Relaxed crystal structures

GaP (P63mc), relaxed in r2SCANh:
{"group": "P6_3mc", "cell": {"a": 3.845, "c": 18.899}, "sites": [["Ga", "2a", 0, 0, 0], ["Ga", "2b", "1/3", "2/3", 0.1671], ["Ga", "2b", "1/3", "2/3", 0.8334], ["P", "2a", 0, 0, 0.1253], ["P", "2b", "1/3", "2/3", 0.2917], ["P", "2b", "1/3", "2/3", 0.958]]}

CdGa12P12S (R3), relaxed in r2SCANh:
{"group": "R3", "cell": {"a": 13.969, "c": 9.474}, "sites": [["Cd", "3a", 0, 0, 0.9924], ["S", "3a", 0, 0, 0.269], ["Ga", "9b", 0.0752, 0.3084, -0.0025], ["Ga", "9b", 0.3842, 0.5331, 0.0065], ["Ga", "9b", 0.9226, 0.6903, -0.0008], ["Ga", "9b", 0.6151, 0.4645, 1.0004], ["P", "9b", 0.0771, 0.3046, 0.247], ["P", "9b", 0.3828, 0.5386, 0.2538], ["P", "9b", 0.9214, 0.6918, 0.2495], ["P", "9b", 0.6113, 0.4686, 0.2465]]}

CdGa26P26S (R3m), relaxed in r2SCANh:
{"group": "R3m", "cell": {"a": 11.586, "c": 28.346}, "sites": [["Cd", "3a", 0, 0, 0.9976], ["S", "3a", 0, 0, 0.0891], ["Ga", "3a", 0, 0, 0.3329], ["Ga", "3a", 0, 0, 0.6662], ["Ga", "18c", 0.334, -0.0011, -0.001], ["Ga", "9b", 0.2224, 0.7776, 0.1112], ["Ga", "9b", 0.5558, 0.4442, 0.1114], ["Ga", "9b", 0.8854, 0.1146, 0.1125], ["Ga", "9b", 0.1118, 0.8882, 0.8891], ["Ga", "9b", 0.4448, 0.5552, 0.889], ["Ga", "9b", 0.778, 0.222, 0.8889], ["P", "3a", 0, 0, 0.4164], ["P", "3a", 0, 0, 0.7498], ["P", "18c", 0.3328, -0.0008, 0.0827], ["P", "9b", 0.2224, 0.7776, 0.1944], ["P", "9b", 0.5558, 0.4442, 0.1946], ["P", "9b", 0.8892, 0.1108, 0.1946], ["P", "9b", 0.1171, 0.8829, 0.9711], ["P", "9b", 0.4445, 0.5555, 0.9722], ["P", "9b", 0.7779, 0.2221, 0.9722]]}

CdGa30P30S (R3), no spin, relaxed in r2SCANh:
{"group": "R3", "cell": {"a": 21.488, "c": 9.447}, "sites": [["Cd", "3a", 0, 0, 0.9933], ["S", "3a", 0, 0, 0.27], ["Ga", "9b", 0.0333, 0.1955, 0.998], ["Ga", "9b", 0.0649, 0.3884, 0.0002], ["Ga", "9b", 0.096, 0.5806, -0.0006], ["Ga", "9b", 0.1296, 0.7741, -0.0007], ["Ga", "9b", 0.195, 0.1634, 0.9978], ["Ga", "9b", 0.2891, 0.7443, 0.0069], ["Ga", "9b", 0.3542, 0.1286, 0.0001], ["Ga", "9b", 0.3878, 0.3233, -0.0003], ["Ga", "9b", 0.5155, 0.0965, 0.0013], ["Ga", "9b", 0.7105, 0.2567, 0.0011], ["P", "9b", 0.0332, 0.1932, 0.2489], ["P", "9b", 0.0644, 0.387, 0.2502], ["P", "9b", 0.0956, 0.5801, 0.248], ["P", "9b", 0.1299, 0.7745, 0.249], ["P", "9b", 0.1928, 0.1611, 0.2486], ["P", "9b", 0.2904, 0.7419, 0.2543], ["P", "9b", 0.3528, 0.1273, 0.25], ["P", "9b", 0.3852, 0.3224, 0.2496], ["P", "9b", 0.5163, 0.0971, 0.2506], ["P", "9b", 0.7124, 0.2534, 0.2474]]}

CdGa30P30S (R3), relaxed in r2SCANh:
{"group": "R3", "cell": {"a": 21.488, "c": 9.448}, "sites": [["Cd", "3a", 0, 0, 0.9933], ["S", "3a", 0, 0, 0.27], ["Ga", "9b", 0.0333, 0.1955, 0.998], ["Ga", "9b", 0.0649, 0.3884, 0.0002], ["Ga", "9b", 0.096, 0.5806, -0.0006], ["Ga", "9b", 0.1296, 0.7741, -0.0007], ["Ga", "9b", 0.195, 0.1634, 0.9978], ["Ga", "9b", 0.2891, 0.7443, 0.0069], ["Ga", "9b", 0.3542, 0.1286, 0.0001], ["Ga", "9b", 0.3878, 0.3233, -0.0003], ["Ga", "9b", 0.5155, 0.0965, 0.0013], ["Ga", "9b", 0.7105, 0.2567, 0.0011], ["P", "9b", 0.0332, 0.1932, 0.2489], ["P", "9b", 0.0644, 0.387, 0.2502], ["P", "9b", 0.0956, 0.5801, 0.248], ["P", "9b", 0.1299, 0.7745, 0.249], ["P", "9b", 0.1928, 0.1611, 0.2486], ["P", "9b", 0.2904, 0.7419, 0.2543], ["P", "9b", 0.3528, 0.1273, 0.25], ["P", "9b", 0.3852, 0.3224, 0.2496], ["P", "9b", 0.5163, 0.0971, 0.2506], ["P", "9b", 0.7124, 0.2534, 0.2474]]}

CdGa25P25S (R3), relaxed in r2SCANh:
{"group": "R3", "cell": {"a": 13.925, "c": 18.898}, "sites": [["Cd", "3a", 0, 0, 0.9959], ["S", "3a", 0, 0, 0.1342], ["Ga", "3a", 0, 0, 0.5002], ["P", "3a", 0, 0, 0.6251], ["Ga", "9b", 0.0768, 0.3087, 0.9993], ["Ga", "9b", 0.3834, 0.5367, 0.0004], ["Ga", "9b", 0.9251, 0.6915, 0.998], ["Ga", "9b", 0.6176, 0.4631, 0], ["Ga", "9b", 0.0775, 0.3086, 0.5], ["Ga", "9b", 0.386, 0.5373, 0.4994], ["Ga", "9b", 0.9228, 0.6923, 0.5003], ["Ga", "9b", 0.6136, 0.4653, 0.5029], ["P", "9b", 0.077, 0.3073, 0.1245], ["P", "9b", 0.3847, 0.5384, 0.1253], ["P", "9b", 0.925, 0.6945, 0.1231], ["P", "9b", 0.6152, 0.4609, 0.1249], ["P", "9b", 0.0786, 0.3085, 0.6248], ["P", "9b", 0.3887, 0.5315, 0.6226], ["P", "9b", 0.9208, 0.6931, 0.6251], ["P", "9b", 0.6175, 0.462, 0.6267]]}

CdGa20P20S (P3), relaxed in r2SCANh:
{"group": "P3", "cell": {"a": 10.225, "c": 9.455}, "sites": [["Cd", "1a", 0, 0, 0.9925], ["S", "1a", 0, 0, 0.2697], ["Ga", "3d", 0.143, 0.4307, 0.9965], ["Ga", "3d", 0.8599, 0.5689, 0.9974], ["Ga", "1c", "2/3", "1/3", 0.3336], ["Ga", "3d", 0.8033, 0.7543, 0.3401], ["Ga", "3d", 0.5219, 0.905, 0.3328], ["Ga", "1b", "1/3", "2/3", 0.6666], ["Ga", "3d", 0.4767, 0.0958, 0.6678], ["Ga", "3d", 0.1938, 0.2425, 0.6673], ["P", "3d", 0.1441, 0.4275, 0.2477], ["P", "3d", 0.8579, 0.5719, 0.2487], ["P", "1c", "2/3", "1/3", 0.5833], ["P", "3d", 0.8099, 0.7621, 0.5872], ["P", "3d", 0.5216, 0.9047, 0.5812], ["P", "1b", "1/3", "2/3", 0.9165], ["P", "3d", 0.4737, 0.0978, 0.9172], ["P", "3d", 0.2014, 0.2527, 0.9137]]}

CdGa18P18S (R3), no spin, relaxed in r2SCANh:
{"group": "R3", "cell": {"a": 16.853, "c": 9.456}, "sites": [["Cd", "3a", 0, 0, 0.9934], ["S", "3a", 0, 0, 0.2703], ["Ga", "9b", 0.0521, 0.4207, -0.0017], ["Ga", "9b", 0.1072, 0.8411, 0.998], ["Ga", "9b", 0.2067, 0.6837, 0.0069], ["Ga", "9b", 0.2647, 0.105, 0.9978], ["Ga", "9b", 0.4202, 0.3683, 0.0017], ["Ga", "9b", 0.7916, 0.3164, 0.0011], ["P", "9b", 0.0536, 0.4211, 0.2468], ["P", "9b", 0.1056, 0.8424, 0.2489], ["P", "9b", 0.21, 0.6835, 0.2546], ["P", "9b", 0.2599, 0.1035, 0.2487], ["P", "9b", 0.421, 0.3683, 0.251], ["P", "9b", 0.7968, 0.3142, 0.2475]]}

CdGa36P36S (R3), no spin, relaxed in r2SCANh:
{"group": "R3", "cell": {"a": 23.468, "c": 9.442}, "sites": [["Cd", "3a", 0, 0, 0.9938], ["S", "3a", 0, 0, 0.2704], ["Ga", "9b", 0.0271, 0.2977, -0.0018], ["Ga", "9b", 0.0542, 0.5947, 0.0003], ["Ga", "9b", 0.0825, 0.8913, 0.9981], ["Ga", "9b", 0.1346, 0.486, -0.001], ["Ga", "9b", 0.1627, 0.7829, 0], ["Ga", "9b", 0.1907, 0.0812, 0.9977], ["Ga", "9b", 0.2404, 0.6757, 0.0073], ["Ga", "9b", 0.2973, 0.2703, 0.0003], ["Ga", "9b", 0.3791, 0.1624, -0.0004], ["Ga", "9b", 0.4593, 0.0538, -0.0006], ["Ga", "9b", 0.4859, 0.3514, 0.0017], ["Ga", "9b", 0.7584, 0.3244, 0.0015], ["P", "9b", 0.0272, 0.2974, 0.2478], ["P", "9b", 0.0541, 0.5947, 0.2502], ["P", "9b", 0.0813, 0.8923, 0.2491], ["P", "9b", 0.1348, 0.4858, 0.2477], ["P", "9b", 0.1621, 0.7838, 0.25], ["P", "9b", 0.188, 0.0802, 0.2487], ["P", "9b", 0.2431, 0.6755, 0.2548], ["P", "9b", 0.2971, 0.2702, 0.2502], ["P", "9b", 0.3762, 0.1612, 0.2495], ["P", "9b", 0.4584, 0.0524, 0.2492], ["P", "9b", 0.4863, 0.3513, 0.2511], ["P", "9b", 0.7623, 0.3236, 0.2478]]}

CdGa24P24S (R3m), no spin, relaxed in r2SCANh:
{"group": "R3m", "cell": {"a": 19.321, "c": 9.455}, "sites": [["Cd", "3a", 0, 0, 0.9925], ["S", "3a", 0, 0, 0.27], ["Ga", "9b", 0.1996, 0.8004, -0.0008], ["Ga", "9b", 0.4021, 0.5979, 0.0067], ["Ga", "9b", 0.5987, 0.4013, 0.0011], ["Ga", "9b", 0.8, 0.2, 0.001], ["Ga", "18c", 0.2021, 0.0009, 0.9977], ["Ga", "18c", 0.4004, -0.0007, 0.0002], ["P", "9b", 0.1993, 0.8007, 0.2479], ["P", "9b", 0.3999, 0.6001, 0.2541], ["P", "9b", 0.5958, 0.4042, 0.2473], ["P", "9b", 0.7998, 0.2002, 0.25], ["P", "18c", 0.1997, 0.0006, 0.2488], ["P", "18c", 0.3981, -0.002, 0.2502]]}

CdGa18P18S (R3), relaxed in r2SCANh:
{"group": "R3", "cell": {"a": 16.852, "c": 9.456}, "sites": [["Cd", "3a", 0, 0, 0.9935], ["S", "3a", 0, 0, 0.2701], ["Ga", "9b", 0.0521, 0.4207, -0.0017], ["Ga", "9b", 0.1072, 0.8411, 0.9979], ["Ga", "9b", 0.2067, 0.6837, 0.0069], ["Ga", "9b", 0.2647, 0.105, 0.9978], ["Ga", "9b", 0.4202, 0.3683, 0.0017], ["Ga", "9b", 0.7916, 0.3164, 0.001], ["P", "9b", 0.0536, 0.4211, 0.2468], ["P", "9b", 0.1056, 0.8424, 0.2489], ["P", "9b", 0.21, 0.6835, 0.2546], ["P", "9b", 0.2599, 0.1035, 0.2487], ["P", "9b", 0.421, 0.3683, 0.251], ["P", "9b", 0.7967, 0.3142, 0.2475]]}

CdGa18P18S (P1), relaxed in r2SCANh:
{"group": "P1", "cell": {"a": 10.225, "b": 10.218, "c": 10.229, "alpha": 110.93, "beta": 110.95, "gamma": 110.88}, "sites": [["Cd", "1a", 0.9994, 0.0061, 0.0023], ["S", "1a", 0.0427, 0.7585, 0.9296], ["Ga", "1a", 0.0485, 0.3642, 0.574], ["Ga", "1a", 0.1081, 0.7312, 0.1642], ["Ga", "1a", 0.1575, 0.1071, 0.7336], ["Ga", "1a", 0.2142, 0.4751, 0.3202], ["Ga", "1a", 0.2702, 0.8407, 0.8924], ["Ga", "1a", 0.3214, 0.2157, 0.4771], ["Ga", "1a", 0.3669, 0.5763, 0.0502], ["Ga", "1a", 0.4226, 0.9486, 0.6335], ["Ga", "1a", 0.4777, 0.3215, 0.215], ["Ga", "1a", 0.5237, 0.6831, 0.7903], ["Ga", "1a", 0.5762, 0.0485, 0.3659], ["Ga", "1a", 0.6339, 0.4212, 0.9502], ["Ga", "1a", 0.6821, 0.7905, 0.5247], ["Ga", "1a", 0.7325, 0.1541, 0.1043], ["Ga", "1a", 0.7823, 0.5164, 0.6746], ["Ga", "1a", 0.8395, 0.8946, 0.2643], ["Ga", "1a", 0.8929, 0.2604, 0.8387], ["Ga", "1a", 0.9512, 0.6323, 0.422], ["P", "1a", 0.2664, 0.2639, 0.2647], ["P", "1a", 0.2972, 0.6112, 0.8241], ["P", "1a", 0.3548, 0.987, 0.4078], ["P", "1a", 0.4087, 0.3547, 0.9868], ["P", "1a", 0.4618, 0.7261, 0.5691], ["P", "1a", 0.5097, 0.0929, 0.1458], ["P", "1a", 0.5709, 0.464, 0.7298], ["P", "1a", 0.6139, 0.8245, 0.2997], ["P", "1a", 0.672, 0.1973, 0.8825], ["P", "1a", 0.7299, 0.5716, 0.4633], ["P", "1a", 0.7631, 0.928, 0.0413], ["P", "1a", 0.8259, 0.2987, 0.6145], ["P", "1a", 0.8825, 0.6723, 0.1983], ["P", "1a", 0.9312, 0.0398, 0.7624], ["P", "1a", 0.9852, 0.4055, 0.3525], ["P", "1a", 0.0943, 0.1452, 0.5103], ["P", "1a", 0.1445, 0.5081, 0.0914], ["P", "1a", 0.1978, 0.8829, 0.672]]}
